Relaxed surfaces of Sc9B12F2Mg3 (P31m)

Miller indices refer to the conventional cell with roughly a = 5.5 Å, c = 12.9 Å. A slab's termination, or an adsorbate's site, needn't be the most stable one. Unless it was free, the lattice is the bulk crystal's, which may come from another functional.

A (20-23) slab (60 B, 10 F, 15 Mg and 45 Sc atoms, net moment 1.7 μB), relaxed in r2SCAN with the first 51 atoms held:
130
Lattice="5.484 0 0 2.742 29.4324 0 0 0 25.1553" pbc="T T F"
F 5.484 1.096 10.728
B 5.484 27.129 10.656
B 3.659 27.2 10.69
Sc 1.838 14.284 10.787
Sc 7.312 21.053 10.914
B 3.656 8.192 11.035
B 5.484 8.186 11.032
Mg 2.742 17.972 11.018
Sc 4.568 24.841 11.2
B 2.742 12.03 11.349
B 6.401 12.096 11.391
Sc 7.307 28.622 11.472
Sc 4.571 5.954 11.606
Mg 5.484 2.873 11.711
B 3.656 22.525 11.727
B 5.484 22.519 11.724
Sc 1.829 9.741 11.894
F 2.742 0.33 12.113
B 2.742 26.395 12.059
B 6.392 26.431 12.079
Sc 4.565 13.514 12.18
Sc 4.57 20.287 12.298
B 0.914 7.425 12.42
B 2.742 7.426 12.42
Mg 5.484 17.115 12.353
Sc 7.313 24.076 12.583
B 5.484 11.263 12.734
B 3.659 11.334 12.768
F 2.742 14.663 12.806
Sc 4.58 27.851 12.865
Sc 1.828 5.187 12.992
Mg 2.742 2.107 13.096
B 2.742 21.753 13.11
B 6.398 21.758 13.113
Sc 4.568 8.975 13.278
B 5.484 25.596 13.427
Sc 1.823 12.756 13.55
B 3.659 25.663 13.469
Sc 1.829 19.52 13.684
B 3.656 6.659 13.805
B 5.484 6.654 13.802
Mg 2.742 16.44 13.789
Sc 4.571 23.308 13.972
B 2.742 10.529 14.137
B 6.392 10.566 14.157
F 5.484 13.897 14.191
Sc 7.307 27.08 14.258
Mg 5.484 1.249 14.431
Sc 4.57 4.421 14.375
B 3.656 20.992 14.498
B 5.484 20.992 14.498
Sc 1.878 8.773 7.424
Mg 2.404 5.56 7.492
Sc 4.568 12.062 7.8
B 2.603 24.692 7.866
B 6.542 24.683 7.862
F 4.99 2.497 7.959
Sc 1.765 15.58 7.969
Sc 7.329 22.557 8.142
B 3.774 28.609 8.21
B 5.333 28.664 8.202
Mg 2.716 19.517 8.265
Sc 4.583 26.36 8.349
Sc 4.578 0.547 8.381
B 3.725 9.837 8.427
B 5.442 9.835 8.419
F 5.506 16.722 8.407
Mg 5.3 4.273 8.718
B 2.723 13.551 8.658
B 6.417 13.615 8.716
Sc 4.571 7.572 8.785
B 3.688 24.069 8.974
B 5.452 24.061 8.974
Sc 1.832 11.309 9.139
Sc 4.566 15.002 9.302
B 2.713 27.91 9.32
Mg 5.478 18.599 9.419
B 6.412 27.984 9.366
Sc 4.561 21.833 9.522
B 0.911 9.001 9.666
B 2.757 8.996 9.672
F 2.678 16.199 9.812
Sc 7.312 25.649 9.872
B 3.651 12.849 10.009
B 5.481 12.817 9.991
Sc 1.818 6.757 10.146
Sc 1.807 0.081 10.194
Mg 2.605 3.669 10.222
B 2.737 23.29 10.369
B 6.4 23.283 10.363
Sc 4.577 10.533 10.569
Sc 1.834 8.191 14.602
B 2.752 24.885 14.816
B 6.408 24.904 14.822
F 5.483 28.255 14.821
Sc 4.605 18.64 14.946
Sc 4.566 11.994 14.966
B 0.922 5.899 15.179
B 2.747 5.897 15.179
Sc 7.318 22.517 15.315
Mg 5.471 15.585 15.425
B 5.492 9.727 15.494
B 3.651 9.765 15.528
Sc 4.587 26.356 15.664
B 2.735 20.172 15.81
B 6.429 20.178 15.82
Sc 1.849 3.697 15.914
Mg 2.832 0.607 15.981
Sc 4.573 7.41 16.038
B 3.704 24.081 16.186
B 5.465 24.117 16.208
Sc 1.795 11.126 16.445
B 3.694 5.131 16.466
B 5.471 5.125 16.454
Mg 2.692 14.496 16.472
B 0.973 8.844 16.72
Sc 1.869 18.188 16.745
B 2.691 8.901 16.778
Sc 4.585 21.812 16.818
B 3.814 19.535 16.954
B 5.365 19.522 16.967
Sc 7.422 25.634 17.032
Mg 2.759 29.022 17.043
B 2.625 23.483 17.319
B 6.563 23.519 17.316
Sc 4.596 3.195 17.371
Sc 1.838 6.652 17.373
F 3.5 27.14 17.397
Sc 4.682 10.019 17.721
F 5.984 11.547 18.059
